Relaxed structures: Fdd2 Ba3P4(010) on I-42d CuGaS2(101)

2 cells of Ba3P4(010) on 3 of CuGaS2(101), with [001] along [11-1]; the film is strained by +4.1% and −2.2% in the plane and −0.6% along its normal. The learned potential PET-MAD placed the film on the substrate, for up to three pairs of terminations. DFT then relaxed up to 6 Å on each side of the interface, with the rest of the substrate held and the rest of the film rigid, and the same atoms of each slab alone.

The interface (30 Ba, 30 Cu, 30 Ga, 40 P and 60 S atoms), relaxed in r2SCAN+rVV10:
190
Lattice="-2.6528 5.8653 0 -13.2638 -5.8653 0 0 0 60.48" pbc="T T F"
S -12.258 1.563 7.566
S -6.952 1.563 7.566
S -1.647 1.563 7.566
Cu -13.337 -5.598 8.12
Cu -10.684 0.267 8.12
Cu -5.378 0.267 8.12
Cu -13.569 -3.011 8.773
Cu -8.263 -3.011 8.773
Cu -5.611 2.854 8.773
S -14.495 -0.915 9.072
S -9.19 -0.915 9.072
S -3.884 -0.915 9.072
Ga -13.179 0.956 9.524
Ga -7.873 0.956 9.524
Ga -2.568 0.956 9.524
S -11.903 -3.18 10.229
S -9.251 2.685 10.229
S -3.945 2.685 10.229
Ga -10.619 -1.379 10.818
Ga -5.313 -1.379 10.818
Ga -2.66 4.486 10.818
S -11.946 0.38 11.403
S -6.64 0.38 11.403
S -1.335 0.38 11.403
Cu -13.263 -3.727 11.98
Cu -10.61 2.138 11.98
Cu -5.305 2.138 11.98
S -14.588 -1.967 12.58
S -9.282 -1.967 12.58
S -6.629 3.899 12.58
Cu -13.264 -0.2 13.171
Cu -7.958 -0.2 13.171
Cu -2.653 -0.2 13.171
S -11.937 -4.301 13.76
S -9.285 1.565 13.76
S -3.979 1.565 13.76
Ga -10.611 -2.533 14.354
Ga -7.958 3.332 14.354
Ga -2.653 3.332 14.354
S -11.94 -0.767 14.946
S -6.634 -0.767 14.946
S -3.982 5.098 14.946
Ga -13.264 -4.866 15.537
Ga -10.611 0.999 15.537
Ga -5.306 0.999 15.537
S -9.285 -3.099 16.131
S -6.632 2.767 16.131
S -1.326 2.767 16.131
Cu -13.264 -1.333 16.72
Cu -7.958 -1.333 16.72
Cu -5.306 4.532 16.72
S -14.588 0.433 17.311
S -9.282 0.433 17.311
S -3.977 0.433 17.311
Cu -10.611 -3.666 17.903
Cu -7.958 2.199 17.903
Cu -2.653 2.199 17.903
S -11.937 -1.901 18.492
S -6.632 -1.901 18.492
S -3.979 3.964 18.492
Ga -10.611 -0.134 19.086
Ga -5.306 -0.134 19.086
Ga -2.653 5.732 19.086
S -11.94 1.633 19.677
S -6.634 1.633 19.677
S -1.329 1.633 19.677
Ga -13.264 -2.466 20.269
Ga -7.958 -2.466 20.269
Ga -5.306 3.399 20.269
S -14.59 -0.699 20.863
S -9.285 -0.699 20.863
S -3.979 -0.699 20.863
Cu -13.264 1.066 21.452
Cu -7.958 1.066 21.452
Cu -2.653 1.066 21.452
S -11.935 -3.033 22.043
S -9.282 2.832 22.043
S -3.977 2.832 22.043
Cu -10.611 -1.267 22.635
Cu -5.306 -1.267 22.635
Cu -2.653 4.599 22.635
S -11.937 0.499 23.224
S -6.632 0.499 23.224
S -1.326 0.499 23.224
Ga -13.264 -3.599 23.818
Ga -10.611 2.266 23.818
Ga -5.306 2.266 23.818
S -14.593 -1.833 24.409
S -9.287 -1.833 24.409
S -6.634 4.032 24.409
Ga -13.298 -0.057 24.955
Ga -2.639 -0.077 25.048
Ga -7.943 -0.049 24.987
S -12.001 -4.211 25.594
S -9.233 1.747 25.564
S -3.993 1.684 25.643
Cu -10.719 -2.424 26.046
Cu -2.619 3.424 26.22
Cu -7.879 3.482 26.275
S -11.906 -0.605 26.652
S -6.588 -0.568 26.742
S -3.969 5.169 26.844
Cu -10.655 1.209 27.235
Cu -13.306 -4.76 27.417
Cu -5.249 1.166 27.555
S -9.369 -2.945 27.757
S -14.555 -2.965 28.015
S -6.666 2.909 28.152
Ga -8.161 -1.062 28.288
Ga -13.146 -1.218 28.43
Ga -5.183 4.595 28.735
S -14.452 0.581 29.06
S -9.47 0.621 29.064
S -3.795 0.567 29.282
Ga -10.444 -3.53 29.687
Ga -8.276 2.428 29.796
Ga -2.371 2.268 30.018
S -7.241 -1.827 30.13
S -11.756 -1.715 30.198
S -3.863 3.997 30.513
P -14.099 -3.971 31.804
Ba -14.202 -0.702 31.807
Ba -5.39 -0.29 31.897
P -7.814 2.102 32.06
Ba -9.589 -0.559 32.208
P -9.105 -3.908 32.954
P -7.005 -3.066 33.155
P -1.937 2.656 33.534
Ba -1.676 -0.644 33.577
P -3.989 1.851 33.699
P -12.288 0.195 34.193
Ba -12.054 -3.419 34.709
P -4.391 0.048 34.944
Ba -6.823 2.336 34.944
Ba -8.112 -3.498 36.235
P -8.356 0.033 36.522
P -0.266 0.058 36.461
Ba -2.794 2.395 36.557
P -13.185 -4.09 37.828
P -7.88 1.776 37.828
Ba -13.489 -0.621 37.899
Ba -5.53 -0.621 37.899
P -11.118 -3.146 37.959
P -5.812 2.72 37.959
P -9.533 -3.969 39.298
P -4.227 1.896 39.298
Ba -9.635 -0.613 39.359
Ba -1.677 -0.613 39.359
Ba -12.291 -3.544 40.96
P -14.839 -1.04 41.024
P -6.88 -1.04 41.024
Ba -6.986 2.321 40.96
Ba -8.188 -3.552 42.425
P -8.468 -0.214 42.359
P -0.51 -0.214 42.359
Ba -2.883 2.313 42.425
P -10.538 -1.15 42.487
P -5.232 4.715 42.487
P -10.965 -2.879 43.823
P -5.659 2.986 43.823
Ba -13.426 -0.557 43.883
Ba -5.468 -0.557 43.883
P -6.977 -2.887 45.549
Ba -9.447 -0.559 45.49
Ba -1.488 -0.559 45.49
P -1.671 2.978 45.549
P -14.512 -1.157 46.883
P -6.553 -1.157 46.883
Ba -12.162 -3.553 46.953
P -12.444 -0.213 47.014
P -4.486 -0.213 47.014
Ba -6.857 2.312 46.953
P -10.87 -1.04 48.357
P -2.911 -1.04 48.357
Ba -8.27 -3.558 48.457
Ba -2.964 2.307 48.457
Ba -13.678 -0.597 50.011
Ba -5.72 -0.597 50.011
P -13.482 -3.957 50.18
P -8.177 1.908 50.18
Ba -9.68 -0.623 51.29
Ba -1.721 -0.623 51.29
P -11.853 1.769 51.552
P -3.894 1.769 51.552
P -9.784 2.704 51.586
P -1.825 2.704 51.586
Ba -12.065 -3.327 52.919
P -12.382 0.062 52.873
P -4.424 0.062 52.873
Ba -6.759 2.539 52.919

The strained slab of Fdd2 Ba3P4(010) alone (30 Ba and 40 P atoms), relaxed in r2SCAN+rVV10:
70
Lattice="-2.6528 5.8653 0 -13.2638 -5.8653 0 0 0 34.56" pbc="T T F"
Ba -13.743 -0.523 6.773
Ba -5.783 -0.524 6.772
P -13.439 -3.93 6.852
P -8.133 1.937 6.852
P -9.185 -4.035 8.146
P -3.879 1.83 8.146
P -9.738 2.709 8.186
P -1.78 2.709 8.186
Ba -9.445 -0.514 8.397
Ba -1.487 -0.515 8.397
P -12.337 0.096 9.528
P -4.379 0.096 9.528
Ba -12.073 -3.424 9.689
Ba -6.767 2.441 9.689
Ba -8.127 -3.5 11.256
Ba -2.821 2.365 11.256
P -8.294 0.057 11.356
P -0.335 0.057 11.356
P -13.181 -4.076 12.682
P -7.875 1.789 12.682
P -11.114 -3.132 12.813
Ba -13.484 -0.607 12.753
Ba -5.526 -0.607 12.753
P -5.808 2.733 12.813
P -9.529 -3.956 14.152
Ba -9.63 -0.599 14.213
Ba -1.672 -0.599 14.213
P -4.223 1.909 14.152
Ba -12.287 -3.531 15.814
Ba -6.981 2.335 15.814
P -14.834 -1.026 15.878
P -6.876 -1.026 15.878
P -8.464 -0.2 17.213
P -0.506 -0.201 17.213
Ba -8.184 -3.538 17.279
P -10.533 -1.137 17.342
P -2.575 -1.137 17.342
Ba -2.878 2.327 17.279
P -10.96 -2.866 18.677
Ba -13.422 -0.544 18.737
Ba -5.463 -0.544 18.737
P -5.655 3 18.677
Ba -9.443 -0.546 20.344
Ba -1.484 -0.546 20.344
P -6.972 -2.874 20.403
P -1.667 2.992 20.403
P -14.507 -1.143 21.737
P -6.549 -1.143 21.737
Ba -12.158 -3.54 21.807
Ba -6.852 2.325 21.807
P -12.44 -0.199 21.868
P -4.482 -0.199 21.868
P -10.865 -1.026 23.211
P -2.907 -1.026 23.211
Ba -8.265 -3.545 23.311
Ba -2.96 2.32 23.311
Ba -13.674 -0.583 24.865
Ba -5.716 -0.583 24.865
P -13.478 -3.944 25.034
P -8.173 1.922 25.034
Ba -9.675 -0.61 26.144
Ba -1.717 -0.61 26.144
P -7.127 -3.148 26.44
P -11.848 1.782 26.406
P -3.89 1.782 26.406
P -1.821 2.717 26.44
P -12.378 0.076 27.727
P -4.42 0.076 27.727
Ba -12.06 -3.313 27.773
Ba -6.755 2.552 27.773

The interface (30 Ba, 30 Cu, 30 Ga, 40 P and 60 S atoms), relaxed in r2SCAN+rVV10:
190
Lattice="-2.6528 5.8653 0 -13.2638 -5.8653 0 0 0 60.48" pbc="T T F"
S -14.59 -0.834 7.588
S -9.284 -0.834 7.588
S -3.979 -0.834 7.588
S -11.998 -3.13 8.575
S -9.345 2.735 8.575
S -4.04 2.735 8.575
Ga -13.644 0.771 8.713
Ga -8.339 0.771 8.713
Ga -3.034 0.771 8.713
Ga -10.619 -1.472 9.267
Ga -5.313 -1.472 9.267
Ga -2.661 4.394 9.267
S -11.863 0.371 9.996
S -6.557 0.371 9.996
S -1.252 0.371 9.996
Cu -13.165 -3.69 10.456
Cu -10.512 2.175 10.456
Cu -5.207 2.175 10.456
S -14.603 -1.992 11.098
S -9.297 -1.992 11.098
S -6.644 3.873 11.098
Cu -13.297 -0.219 11.679
Cu -7.991 -0.219 11.679
Cu -2.686 -0.22 11.679
S -11.937 -4.296 12.291
S -9.284 1.569 12.291
S -3.979 1.569 12.291
Ga -10.611 -2.533 12.88
Ga -7.958 3.332 12.88
Ga -2.653 3.332 12.88
S -11.94 -0.767 13.471
S -6.634 -0.767 13.471
S -3.982 5.098 13.471
Ga -13.264 -4.866 14.063
Ga -10.611 0.999 14.063
Ga -5.306 0.999 14.063
S -9.285 -3.099 14.656
S -6.632 2.767 14.656
S -1.326 2.767 14.656
Cu -13.264 -1.333 15.246
Cu -7.958 -1.333 15.246
Cu -5.306 4.532 15.246
S -14.588 0.433 15.837
S -9.282 0.433 15.837
S -3.977 0.433 15.837
Cu -10.611 -3.666 16.429
Cu -7.958 2.199 16.429
Cu -2.653 2.199 16.429
S -11.937 -1.901 17.018
S -6.632 -1.901 17.018
S -3.979 3.964 17.018
Ga -10.611 -0.134 17.612
Ga -5.306 -0.134 17.612
Ga -2.653 5.732 17.612
S -11.94 1.633 18.203
S -6.634 1.633 18.203
S -1.329 1.633 18.203
Ga -13.264 -2.466 18.795
Ga -7.958 -2.466 18.795
Ga -5.306 3.399 18.795
S -14.59 -0.699 19.388
S -9.285 -0.699 19.388
S -3.979 -0.699 19.388
Cu -13.264 1.066 19.978
Cu -7.958 1.066 19.978
Cu -2.653 1.066 19.978
S -11.935 -3.033 20.569
S -9.282 2.832 20.569
S -3.977 2.832 20.569
Cu -10.611 -1.267 21.161
Cu -5.306 -1.267 21.161
Cu -2.653 4.599 21.161
S -11.937 0.499 21.75
S -6.632 0.499 21.75
S -1.326 0.499 21.75
Ga -13.264 -3.599 22.344
Ga -10.611 2.266 22.344
Ga -5.306 2.266 22.344
S -14.593 -1.833 22.935
S -9.287 -1.833 22.935
S -6.634 4.032 22.935
Ga -13.264 -0.067 23.526
Ga -7.958 -0.067 23.526
Ga -2.653 -0.067 23.526
S -11.937 -4.165 24.12
S -9.285 1.701 24.12
S -3.979 1.701 24.12
Cu -10.611 -2.4 24.709
Cu -7.958 3.466 24.709
Cu -2.653 3.466 24.709
S -6.652 -0.661 25.3
S -11.954 -0.627 25.337
S -3.915 5.264 25.264
Cu -5.33 1.098 25.835
Cu -13.22 -4.704 25.952
Cu -10.564 1.102 25.953
S -6.58 2.913 26.372
S -9.284 -2.992 26.479
S -1.32 2.921 26.485
Ga -5.24 4.651 27.009
Ga -7.951 -1.251 27.094
Ga -13.31 -1.158 27.126
S -3.927 0.54 27.508
S -9.195 0.57 27.732
S -11.977 -5.261 27.794
Ga -7.765 2.33 28.215
Ga -2.66 2.299 28.235
Ga -10.569 -3.498 28.304
S -3.947 4.15 28.825
S -6.594 -1.87 28.861
S -11.944 -1.728 28.876
Cu -5.5 0.028 28.945
Cu -10.907 0.255 29.123
Cu -13.218 -5.841 29.714
S -6.309 1.875 29.846
S -1.746 1.528 30.13
S -9.437 -4.033 30.205
Cu -8.262 -2.175 30.497
Cu -1.989 3.645 30.582
Cu -5.304 3.758 30.723
Ba -12.423 -3.219 31.658
P -15.132 -0.504 31.887
Ba -8.128 2.324 32.039
P -7.576 -0.91 32.145
P -2.92 -1.215 32.798
Ba -3.189 2.392 33.226
P -0.945 -0.168 33.259
Ba -8.853 -3.493 33.593
P -11.112 -1.038 33.554
P -9.066 -0.215 33.619
P -6.105 3.092 34.389
P -11.646 -2.839 34.806
Ba -5.928 -0.511 34.772
Ba -13.971 -0.525 34.855
Ba -2.01 -0.604 36.317
P -7.463 -2.895 36.469
Ba -9.995 -0.56 36.526
P -2.243 2.959 36.474
P -15.051 -1.173 37.81
P -7.093 -1.173 37.81
Ba -12.701 -3.569 37.881
P -12.983 -0.229 37.941
P -5.025 -0.229 37.941
Ba -7.396 2.296 37.881
Ba -8.848 -3.561 39.341
P -11.398 -1.053 39.28
P -3.44 -1.053 39.28
Ba -3.542 2.304 39.341
Ba -14.157 -0.627 40.942
Ba -6.198 -0.627 40.942
P -14.052 -3.988 41.005
P -8.746 1.877 41.005
P -7.681 -3.163 42.341
P -2.376 2.703 42.341
Ba -10.054 -0.635 42.407
Ba -2.095 -0.635 42.407
P -9.751 -4.098 42.469
P -4.445 1.767 42.469
P -12.83 0.038 43.805
P -4.872 0.038 43.805
Ba -12.639 -3.506 43.864
Ba -7.333 2.359 43.864
Ba -8.66 -3.508 45.472
P -8.842 0.03 45.531
P -0.884 0.03 45.531
Ba -3.354 2.358 45.472
P -13.725 -4.106 46.864
Ba -14.028 -0.637 46.935
Ba -6.07 -0.637 46.935
P -8.419 1.76 46.864
P -11.657 -3.161 46.995
P -6.351 2.704 46.995
P -10.082 -3.988 48.339
P -4.777 1.877 48.339
Ba -10.135 -0.642 48.438
Ba -2.177 -0.642 48.438
Ba -12.891 -3.545 49.992
Ba -7.586 2.32 49.992
P -15.348 -1.04 50.162
P -7.39 -1.04 50.162
Ba -8.893 -3.572 51.272
Ba -3.587 2.294 51.272
P -11.066 -1.18 51.534
P -3.107 -1.18 51.534
P -8.997 -0.245 51.568
P -1.038 -0.245 51.568
P -11.595 -2.886 52.854
Ba -13.93 -0.41 52.901
Ba -5.972 -0.41 52.901
P -6.29 2.979 52.854
